Relaxed crystal structures

Rb2CaO2 (I-42d), relaxed in r2SCAN:
{"group": "I-42d", "cell": {"a": 6.304, "c": 10.411}, "sites": [["Ca", "4a", 0, 0, 0], ["O", "8d", 0.1602, 0.25, 0.125], ["Rb", "8d", 0.6037, 0.25, 0.125]]}

CaO2 (I4/mcm), relaxed in r2SCAN:
{"group": "I4/mcm", "cell": {"a": 4.743, "c": 6.087}, "sites": [["Ca", "4a", 0, 0, 0.25], ["O", "8h", 0.1111, 0.6111, 0]]}

Ca3(AsO4)2 (R-3m), relaxed in r2SCAN:
{"group": "R-3m", "cell": {"a": 5.479, "c": 18.813}, "sites": [["Ca", "3a", 0, 0, 0], ["Ca", "6c", 0, 0, 0.1986], ["As", "6c", 0, 0, 0.4044], ["O", "6c", 0, 0, 0.3158], ["O", "18h", 0.1649, 0.8351, 0.1003]]}

Ca8Zn2Zr3O16 (C2/m), relaxed in r2SCAN:
{"group": "C2/m", "cell": {"a": 11.454, "b": 6.549, "c": 11.311, "beta": 110.38}, "sites": [["Zr", "2a", 0, 0, 0], ["Zr", "4i", 0.2559, 0, 0.2411], ["Ca", "8j", 0.0001, 0.2611, 0.2396], ["Ca", "2c", 0, 0, 0.5], ["Ca", "2d", 0, 0.5, 0.5], ["Ca", "4f", 0.25, 0.25, 0.5], ["Zn", "4i", 0.7055, 0, 0.062], ["O", "4i", 0.8887, 0, 0.1128], ["O", "8j", 0.1262, 0.2187, 0.1199], ["O", "4i", 0.3581, 0, 0.1262], ["O", "4i", 0.1287, 0, 0.3643], ["O", "8j", 0.3677, 0.2242, 0.363], ["O", "4i", 0.6185, 0, 0.3795]]}

Ca2SiO4 (R-3), relaxed in r2SCAN:
{"group": "R-3", "cell": {"a": 14.506, "c": 9.842}, "sites": [["Ca", "18f", 0.0596, 0.204, 0.1003], ["Ca", "18f", 0.0369, 0.2504, 0.4273], ["Si", "18f", 0.2383, 0.19, 0.2468], ["O", "18f", 0.1618, 0.2361, 0.3046], ["O", "18f", 0.3444, 0.2947, 0.188], ["O", "18f", 0.2664, 0.1367, 0.3756], ["O", "18f", 0.1661, 0.11, 0.1239]]}
